Relaxed structures from a DFT study of Re on Cu's site at the 1/2⟨110⟩ 60° dislocation in Cu (Fm-3m)

They can include metastable forms and reference structures, such as a clean host or a free molecule. Learned potentials proposed many of the starting structures, and made any amorphous part.

The defect in the dipole's cell (Cu629Re), relaxed in PBEsol with the first 423 atoms held:
630
Lattice="38.3183 0 -0.6299 1.134 24.7042 0.6525 0 0 7.559" pbc="T T T"
Cu 37.302 9.267 -0.253
Cu 34.447 11.239 -0.177
Cu 25.798 4.902 -0.086
Cu 21.376 4.965 -0.121
Cu 16.905 5.121 -0.135
Cu 22.924 6.986 -0.073
Cu 27.272 6.958 -0.053
Cu 31.613 7.018 -0.056
Cu 18.603 7.118 -0.092
Cu 35.933 7.139 -0.117
Cu 33.022 9.123 -0.106
Cu 36.321 1.027 0.007
Cu 33.232 2.956 -0.027
Cu 37.722 3.107 0.033
Cu 30.205 4.933 -0.049
Cu 34.618 5.036 -0.019
Cu 24.434 9.028 -0.037
Cu 28.729 9.04 -0.048
Cu 20.152 9.137 -0.045
Cu 1.882 7.311 0.271
Cu 36.044 23.65 0.636
Cu 2.519 1.179 0.718
Cu 0.779 5.183 0.729
Cu 37.773 19.651 0.664
Cu 39.147 21.733 0.676
Cu 3.948 3.23 0.837
Cu 36.519 17.538 0.844
Cu 7.054 1.239 0.867
Cu 38.01 13.446 0.908
Cu 16.083 1.089 0.986
Cu 11.574 1.232 0.953
Cu 8.514 3.272 1.002
Cu 5.376 5.264 1.049
Cu 36.582 11.314 0.997
Cu 17.604 3.058 1.067
Cu 13.071 3.241 1.051
Cu 19.151 5.034 1.129
Cu 14.624 5.216 1.125
Cu 9.965 5.306 1.124
Cu 38.073 7.225 1.056
Cu 35.164 9.186 1.094
Cu 34.068 0.947 1.237
Cu 23.59 4.921 1.154
Cu 28.002 4.907 1.194
Cu 32.408 4.977 1.225
Cu 20.756 7.04 1.176
Cu 25.098 6.959 1.198
Cu 29.444 6.98 1.209
Cu 33.777 7.071 1.185
Cu 16.478 7.215 1.163
Cu 8.213 7.37 1.197
Cu 12.332 7.409 1.169
Cu 26.582 9.021 1.222
Cu 22.288 9.067 1.22
Cu 30.876 9.075 1.191
Cu 18.027 9.23 1.212
Cu 13.807 9.441 1.219
Cu 9.595 9.493 1.25
Cu 32.311 11.181 1.15
Cu 35.471 3.026 1.258
Cu 36.843 5.107 1.274
Cu 5.38 9.435 1.33
Cu 19.519 11.247 1.256
Cu 6.79 11.538 1.327
Cu 15.279 11.455 1.26
Cu 11.032 11.574 1.276
Cu 16.753 13.47 1.3
Cu 8.23 13.638 1.325
Cu 12.496 13.624 1.302
Cu 9.696 15.72 1.333
Cu 13.987 15.659 1.337
Cu 6.839 17.767 1.347
Cu 3.883 19.775 1.335
Cu 2.234 23.81 1.326
Cu 4.005 7.338 1.35
Cu 2.533 11.462 1.442
Cu 3.964 13.57 1.393
Cu 1.111 15.571 1.445
Cu 5.401 15.675 1.358
Cu 2.503 17.683 1.365
Cu 15.524 17.684 1.382
Cu 11.186 17.778 1.36
Cu 8.288 19.837 1.367
Cu 12.703 19.811 1.406
Cu 5.296 21.849 1.355
Cu 9.753 21.882 1.421
Cu 6.732 23.905 1.412
Cu 1.119 9.351 1.524
Cu 14.21 21.822 1.469
Cu 15.713 23.815 1.548
Cu 11.227 23.913 1.505
Cu 0.26 1.11 1.93
Cu 36.899 21.653 1.904
Cu 38.3 23.733 1.927
Cu 1.669 3.186 1.986
Cu 38.663 17.619 2.031
Cu 4.785 1.219 2.052
Cu 9.318 1.248 2.18
Cu 13.827 1.177 2.232
Cu 6.231 3.251 2.2
Cu 3.078 5.236 2.17
Cu 38.716 11.397 2.162
Cu 37.29 15.494 2.156
Cu 15.343 3.156 2.32
Cu 10.794 3.279 2.294
Cu 37.302 9.267 2.267
Cu 34.447 11.239 2.343
Cu 35.876 13.363 2.262
Cu 25.798 4.902 2.434
Cu 21.376 4.965 2.399
Cu 16.905 5.121 2.384
Cu 7.662 5.286 2.365
Cu 12.299 5.29 2.387
Cu 22.924 6.986 2.447
Cu 18.603 7.118 2.427
Cu 35.933 7.139 2.403
Cu 14.389 7.326 2.424
Cu 10.282 7.41 2.438
Cu 33.022 9.123 2.414
Cu 36.321 1.027 2.526
Cu 33.232 2.956 2.492
Cu 30.205 4.933 2.47
Cu 34.618 5.036 2.501
Cu 27.272 6.958 2.466
Cu 31.613 7.018 2.463
Cu 6.117 7.343 2.503
Cu 24.434 9.028 2.483
Cu 28.729 9.04 2.472
Cu 20.152 9.137 2.475
Cu 15.915 9.339 2.473
Cu 7.49 9.461 2.54
Cu 11.7 9.499 2.49
Cu 17.398 11.351 2.517
Cu 13.156 11.537 2.525
Cu 37.722 3.107 2.552
Cu 4.665 11.505 2.634
Cu 8.911 11.566 2.556
Cu 6.098 13.609 2.611
Cu 10.362 13.648 2.569
Cu 14.627 13.561 2.56
Cu 16.121 15.583 2.602
Cu 7.548 15.706 2.6
Cu 11.843 15.705 2.593
Cu 4.669 17.732 2.61
Cu 13.359 17.744 2.632
Cu 9.011 17.784 2.611
Cu 1.675 19.72 2.579
Cu 6.086 19.815 2.609
Cu 10.493 19.836 2.647
Cu 3.066 21.799 2.589
Cu 7.524 21.876 2.647
Cu 4.482 23.87 2.623
Cu 3.256 9.406 2.669
Cu 1.828 13.517 2.715
Cu 3.254 15.63 2.651
Cu 14.919 19.76 2.68
Cu 16.449 21.751 2.742
Cu 11.98 21.866 2.709
Cu 8.982 23.918 2.724
Cu 1.882 7.311 2.79
Cu 13.468 23.881 2.791
Cu 2.519 1.179 3.238
Cu 0.779 5.183 3.249
Cu 37.773 19.651 3.183
Cu 39.147 21.733 3.195
Cu 36.044 23.65 3.156
Cu 7.054 1.239 3.387
Cu 3.948 3.23 3.357
Cu 38.01 13.446 3.427
Cu 36.519 17.538 3.364
Cu 16.083 1.089 3.505
Cu 11.574 1.232 3.472
Cu 8.514 3.272 3.521
Cu 36.582 11.314 3.517
Cu 17.604 3.058 3.587
Cu 13.071 3.241 3.571
Cu 19.151 5.034 3.649
Cu 14.624 5.216 3.644
Cu 5.376 5.264 3.569
Cu 9.965 5.306 3.644
Cu 38.073 7.225 3.576
Cu 35.164 9.186 3.614
Cu 23.59 4.921 3.674
Cu 28.002 4.907 3.713
Cu 32.408 4.977 3.744
Cu 20.756 7.04 3.696
Cu 25.098 6.959 3.718
Cu 29.444 6.98 3.729
Cu 33.777 7.071 3.705
Cu 16.478 7.215 3.683
Cu 8.213 7.37 3.717
Cu 12.332 7.409 3.689
Cu 26.582 9.021 3.741
Cu 22.288 9.067 3.739
Cu 30.876 9.075 3.711
Cu 18.027 9.23 3.732
Cu 13.807 9.441 3.739
Cu 32.311 11.181 3.669
Cu 34.068 0.947 3.757
Cu 35.471 3.026 3.777
Cu 36.843 5.107 3.793
Cu 5.38 9.435 3.849
Cu 9.595 9.493 3.769
Cu 19.519 11.247 3.776
Cu 6.79 11.538 3.847
Cu 15.279 11.455 3.779
Cu 11.032 11.574 3.796
Cu 16.753 13.47 3.819
Cu 8.23 13.638 3.844
Cu 12.496 13.624 3.822
Cu 2.234 23.81 3.846
Cu 4.005 7.338 3.87
Cu 3.964 13.57 3.913
Cu 5.401 15.675 3.878
Cu 9.696 15.72 3.853
Cu 13.987 15.659 3.857
Cu 2.503 17.683 3.885
Cu 15.524 17.684 3.902
Cu 6.839 17.767 3.866
Cu 11.186 17.778 3.88
Cu 3.883 19.775 3.854
Cu 8.288 19.837 3.887
Cu 12.703 19.811 3.925
Cu 5.296 21.849 3.875
Cu 9.753 21.882 3.941
Cu 6.732 23.905 3.932
Cu 1.119 9.351 4.043
Cu 2.533 11.462 3.961
Cu 1.111 15.571 3.965
Cu 14.21 21.822 3.989
Cu 11.227 23.913 4.024
Cu 15.713 23.815 4.068
Cu 0.26 1.11 4.449
Cu 36.899 21.653 4.424
Cu 38.3 23.733 4.447
Cu 1.669 3.186 4.505
Cu 38.663 17.619 4.55
Cu 4.785 1.219 4.571
Cu 9.318 1.248 4.7
Cu 6.231 3.251 4.719
Cu 3.078 5.236 4.69
Cu 38.716 11.397 4.681
Cu 37.29 15.494 4.676
Cu 13.827 1.177 4.751
Cu 15.343 3.156 4.84
Cu 10.794 3.279 4.814
Cu 37.302 9.267 4.786
Cu 35.876 13.363 4.781
Cu 21.376 4.965 4.919
Cu 16.905 5.121 4.904
Cu 7.662 5.286 4.885
Cu 12.299 5.29 4.907
Cu 18.603 7.118 4.947
Cu 35.933 7.139 4.922
Cu 14.389 7.326 4.943
Cu 33.022 9.123 4.934
Cu 34.447 11.239 4.862
Cu 36.321 1.027 5.046
Cu 33.232 2.956 5.012
Cu 25.798 4.902 4.953
Cu 30.205 4.933 4.99
Cu 34.618 5.036 5.02
Cu 22.924 6.986 4.966
Cu 27.272 6.958 4.986
Cu 31.613 7.018 4.983
Cu 6.117 7.343 5.022
Cu 10.282 7.41 4.958
Cu 24.434 9.028 5.003
Cu 28.729 9.04 4.992
Cu 20.152 9.137 4.994
Cu 15.915 9.339 4.992
Cu 11.7 9.499 5.01
Cu 17.398 11.351 5.037
Cu 13.156 11.537 5.045
Cu 37.722 3.107 5.072
Cu 7.49 9.461 5.06
Cu 8.911 11.566 5.076
Cu 6.098 13.609 5.131
Cu 10.362 13.648 5.089
Cu 14.627 13.561 5.08
Cu 16.121 15.583 5.122
Cu 7.548 15.706 5.12
Cu 11.843 15.705 5.113
Cu 4.669 17.732 5.129
Cu 9.011 17.784 5.13
Cu 1.675 19.72 5.099
Cu 6.086 19.815 5.129
Cu 3.066 21.799 5.109
Cu 4.482 23.87 5.142
Cu 3.256 9.406 5.188
Cu 4.665 11.505 5.153
Cu 1.828 13.517 5.234
Cu 3.254 15.63 5.17
Cu 13.359 17.744 5.151
Cu 10.493 19.836 5.167
Cu 14.919 19.76 5.199
Cu 7.524 21.876 5.167
Cu 11.98 21.866 5.229
Cu 8.982 23.918 5.244
Cu 1.882 7.311 5.31
Cu 16.449 21.751 5.262
Cu 13.468 23.881 5.311
Cu 37.773 19.651 5.703
Cu 39.147 21.733 5.715
Cu 36.044 23.65 5.675
Cu 2.519 1.179 5.758
Cu 0.779 5.183 5.768
Cu 7.054 1.239 5.907
Cu 3.948 3.23 5.877
Cu 38.01 13.446 5.947
Cu 36.519 17.538 5.883
Cu 16.083 1.089 6.025
Cu 11.574 1.232 5.992
Cu 8.514 3.272 6.041
Cu 36.582 11.314 6.036
Cu 17.604 3.058 6.107
Cu 13.071 3.241 6.09
Cu 5.376 5.264 6.088
Cu 38.073 7.225 6.096
Cu 35.164 9.186 6.133
Cu 23.59 4.921 6.194
Cu 28.002 4.907 6.233
Cu 19.151 5.034 6.168
Cu 14.624 5.216 6.164
Cu 9.965 5.306 6.164
Cu 20.756 7.04 6.215
Cu 25.098 6.959 6.237
Cu 29.444 6.98 6.249
Cu 33.777 7.071 6.224
Cu 16.478 7.215 6.202
Cu 8.213 7.37 6.236
Cu 12.332 7.409 6.209
Cu 30.876 9.075 6.231
Cu 32.311 11.181 6.189
Cu 34.068 0.947 6.277
Cu 35.471 3.026 6.297
Cu 32.408 4.977 6.264
Cu 36.843 5.107 6.313
Cu 26.582 9.021 6.261
Cu 22.288 9.067 6.259
Cu 18.027 9.23 6.251
Cu 13.807 9.441 6.258
Cu 9.595 9.493 6.289
Cu 19.519 11.247 6.296
Cu 15.279 11.455 6.299
Cu 11.032 11.574 6.316
Cu 16.753 13.47 6.339
Cu 12.496 13.624 6.342
Cu 4.005 7.338 6.389
Cu 5.38 9.435 6.369
Cu 6.79 11.538 6.367
Cu 3.964 13.57 6.433
Cu 8.23 13.638 6.364
Cu 5.401 15.675 6.397
Cu 9.696 15.72 6.373
Cu 13.987 15.659 6.377
Cu 2.503 17.683 6.404
Cu 15.524 17.684 6.422
Cu 6.839 17.767 6.386
Cu 11.186 17.778 6.4
Cu 3.883 19.775 6.374
Cu 8.288 19.837 6.406
Cu 12.703 19.811 6.445
Cu 5.296 21.849 6.395
Cu 2.234 23.81 6.365
Cu 2.533 11.462 6.481
Cu 1.111 15.571 6.484
Cu 14.21 21.822 6.509
Cu 9.753 21.882 6.461
Cu 6.732 23.905 6.452
Cu 11.227 23.913 6.544
Cu 1.119 9.351 6.563
Cu 15.713 23.815 6.588
Cu 36.899 21.653 6.944
Cu 0.26 1.11 6.969
Cu 1.669 3.186 7.025
Cu 38.3 23.733 6.966
Cu 4.785 1.219 7.091
Cu 38.663 17.619 7.07
Cu 9.318 1.248 7.22
Cu 6.231 3.251 7.239
Cu 3.078 5.236 7.209
Cu 38.716 11.397 7.201
Cu 37.29 15.494 7.196
Cu 13.827 1.177 7.271
Cu 10.794 3.279 7.334
Cu 35.876 13.363 7.301
Cu 15.343 3.156 7.359
Cu 7.662 5.286 7.405
Cu 12.299 5.29 7.426
Cu 6.117 7.343 7.542
Cu 14.389 7.326 7.463
Cu 10.282 7.41 7.478
Cu 15.915 9.339 7.512
Cu 11.7 9.499 7.53
Cu 7.49 9.461 7.58
Cu 17.398 11.351 7.556
Cu 13.156 11.537 7.565
Cu 8.911 11.566 7.595
Cu 10.362 13.648 7.61
Cu 14.627 13.561 7.599
Cu 16.121 15.583 7.641
Cu 7.548 15.706 7.64
Cu 11.843 15.705 7.633
Cu 4.669 17.732 7.649
Cu 1.675 19.72 7.619
Cu 6.086 19.815 7.648
Cu 3.066 21.799 7.628
Cu 3.256 9.406 7.708
Cu 4.665 11.505 7.673
Cu 6.098 13.609 7.651
Cu 3.254 15.63 7.69
Cu 13.359 17.744 7.671
Cu 9.011 17.784 7.651
Cu 10.493 19.836 7.686
Cu 14.919 19.76 7.72
Cu 7.524 21.876 7.688
Cu 11.98 21.866 7.75
Cu 4.482 23.87 7.662
Cu 1.828 13.517 7.754
Cu 16.449 21.751 7.781
Cu 8.982 23.918 7.763
Cu 13.468 23.881 7.83
Cu 18.337 0.994 -0.263
Cu 27.321 0.824 -0.155
Cu 22.831 0.853 -0.231
Cu 19.85 2.972 -0.185
Cu 31.819 0.884 -0.055
Cu 24.316 2.871 -0.146
Cu 28.772 2.868 -0.082
Cu 30.177 11.138 -0.063
Cu 31.609 13.244 -0.091
Cu 25.911 11.085 -0.015
Cu 21.643 11.16 -0.005
Cu 23.112 13.186 0.029
Cu 27.364 13.165 -0.004
Cu 28.782 15.278 0.008
Cu 30.154 17.398 0.032
Cu 24.567 15.219 0.064
Cu 20.356 15.378 0.082
Cu 25.99 17.266 0.135
Cu 21.878 17.394 0.128
Cu 24.004 19.453 0.177
Cu 28.65 19.461 0.198
Cu 25.507 21.475 0.266
Cu 22.471 23.552 0.324
Cu 33.242 19.515 0.441
Cu 30.084 21.498 0.382
Cu 26.987 23.501 0.389
Cu 31.523 23.531 0.528
Cu 34.638 21.572 0.592
Cu 20.586 0.91 1.007
Cu 35.156 15.408 1.003
Cu 25.073 0.825 1.06
Cu 22.085 2.912 1.087
Cu 26.545 2.857 1.143
Cu 33.742 13.292 1.095
Cu 29.566 0.838 1.159
Cu 30.999 2.899 1.208
Cu 28.046 11.1 1.225
Cu 29.484 13.206 1.222
Cu 30.892 15.312 1.211
Cu 32.265 17.406 1.166
Cu 23.776 11.104 1.253
Cu 25.239 13.151 1.278
Cu 20.992 13.266 1.295
Cu 26.68 15.215 1.309
Cu 22.463 15.285 1.334
Cu 18.245 15.486 1.345
Cu 23.931 17.321 1.383
Cu 28.059 17.373 1.357
Cu 19.795 17.501 1.394
Cu 26.322 19.421 1.448
Cu 21.675 19.508 1.429
Cu 17.145 19.686 1.428
Cu 30.933 19.483 1.534
Cu 23.221 21.496 1.507
Cu 18.697 21.66 1.489
Cu 27.786 21.464 1.57
Cu 24.722 23.509 1.609
Cu 20.216 23.632 1.572
Cu 29.244 23.498 1.709
Cu 32.361 21.517 1.754
Cu 35.533 19.576 1.857
Cu 33.785 23.577 1.853
Cu 34.39 17.448 2.24
Cu 22.824 0.865 2.284
Cu 18.336 0.994 2.256
Cu 19.851 2.971 2.335
Cu 27.318 0.82 2.365
Cu 24.317 2.869 2.373
Cu 28.772 2.868 2.438
Cu 31.609 13.245 2.428
Cu 33.019 15.346 2.381
Cu 31.818 0.882 2.464
Cu 25.912 11.085 2.504
Cu 30.178 11.136 2.457
Cu 21.645 11.162 2.515
Cu 23.115 13.191 2.549
Cu 27.367 13.157 2.517
Cu 28.781 15.286 2.527
Cu 18.874 13.365 2.559
Cu 24.571 15.232 2.581
Cu 20.357 15.38 2.603
Cu 25.983 17.306 2.632
Cu 30.155 17.402 2.555
Cu 17.672 17.6 2.65
Cu 21.881 17.399 2.65
Cu 23.985 19.442 2.685
Cu 28.641 19.456 2.722
Cu 19.39 19.597 2.691
Cu 25.495 21.457 2.782
Cu 20.953 21.566 2.757
Cu 22.468 23.556 2.844
Cu 17.962 23.727 2.821
Cu 30.07 21.489 2.902
Cu 26.979 23.486 2.908
Cu 33.245 19.515 2.957
Cu 31.518 23.526 3.047
Cu 34.639 21.573 3.112
Cu 20.586 0.91 3.529
Cu 35.155 15.409 3.523
Cu 25.073 0.826 3.578
Cu 22.086 2.91 3.61
Cu 33.742 13.293 3.614
Cu 29.566 0.839 3.678
Cu 26.544 2.857 3.663
Cu 31 2.901 3.727
Cu 28.046 11.1 3.748
Cu 29.485 13.207 3.739
Cu 30.895 15.312 3.731
Cu 32.27 17.403 3.685
Cu 23.776 11.105 3.773
Cu 25.239 13.154 3.795
Cu 20.993 13.266 3.816
Cu 26.679 15.226 3.816
Cu 22.464 15.286 3.856
Cu 18.244 15.486 3.864
Cu 23.932 17.323 3.904
Cu 28.06 17.37 3.867
Cu 19.796 17.501 3.911
Cu 26.318 19.416 3.933
Cu 17.146 19.686 3.949
Cu 21.676 19.507 3.951
Cu 23.218 21.499 4.022
Cu 18.697 21.66 4.011
Cu 30.94 19.48 4.051
Cu 27.779 21.457 4.087
Cu 24.717 23.522 4.116
Cu 20.215 23.632 4.092
Cu 29.243 23.497 4.228
Cu 32.361 21.516 4.271
Cu 35.529 19.576 4.376
Cu 33.786 23.576 4.373
Cu 22.83 0.855 4.806
Cu 18.337 0.994 4.776
Cu 34.392 17.447 4.761
Cu 27.319 0.824 4.884
Cu 24.317 2.871 4.891
Cu 19.85 2.972 4.854
Cu 31.609 13.245 4.949
Cu 33.021 15.344 4.902
Cu 31.819 0.883 4.983
Cu 28.772 2.868 4.957
Cu 25.912 11.085 5.023
Cu 30.178 11.139 4.976
Cu 21.644 11.161 5.035
Cu 27.363 13.167 5.034
Cu 28.783 15.277 5.047
Cu 23.113 13.188 5.069
Cu 18.872 13.364 5.078
Cu 24.567 15.222 5.1
Cu 20.355 15.377 5.122
Cu 25.99 17.279 5.136
Cu 30.158 17.397 5.075
Cu 21.878 17.394 5.172
Cu 17.675 17.6 5.168
Cu 24.007 19.458 5.197
Cu 28.661 19.458 5.243
Cu 19.396 19.597 5.213
Cu 25.494 21.494 5.29
Cu 20.957 21.565 5.277
Cu 17.963 23.727 5.341
Cu 30.086 21.496 5.421
Cu 26.984 23.502 5.425
Cu 22.471 23.553 5.365
Cu 33.245 19.515 5.479
Cu 34.638 21.573 5.63
Cu 31.523 23.529 5.565
Cu 20.585 0.911 6.048
Cu 35.157 15.408 6.043
Cu 25.074 0.831 6.1
Cu 22.087 2.906 6.129
Cu 33.742 13.292 6.134
Cu 29.576 0.849 6.198
Cu 26.545 2.859 6.183
Cu 31.004 2.905 6.247
Cu 32.27 17.402 6.205
Cu 23.777 11.105 6.292
Cu 28.045 11.103 6.265
Cu 25.239 13.151 6.315
Cu 29.483 13.204 6.261
Cu 20.992 13.267 6.335
Cu 26.677 15.224 6.34
Cu 30.891 15.312 6.252
Cu 22.467 15.291 6.375
Cu 18.245 15.486 6.384
Cu 23.948 17.343 6.423
Cu 28.053 17.366 6.389
Cu 19.793 17.5 6.432
Re 26.333 19.417 6.468
Cu 21.686 19.506 6.469
Cu 17.145 19.686 6.468
Cu 23.222 21.497 6.545
Cu 18.695 21.661 6.53
Cu 30.947 19.482 6.576
Cu 27.808 21.496 6.609
Cu 24.724 23.515 6.646
Cu 20.216 23.632 6.612
Cu 29.261 23.516 6.749
Cu 32.366 21.519 6.793
Cu 35.529 19.576 6.897
Cu 33.786 23.577 6.893
Cu 34.392 17.447 7.281
Cu 33.02 15.344 7.421
Cu 18.872 13.364 7.599
Cu 17.675 17.601 7.691
Cu 19.395 19.597 7.729
Cu 20.958 21.565 7.795
Cu 17.963 23.727 7.861
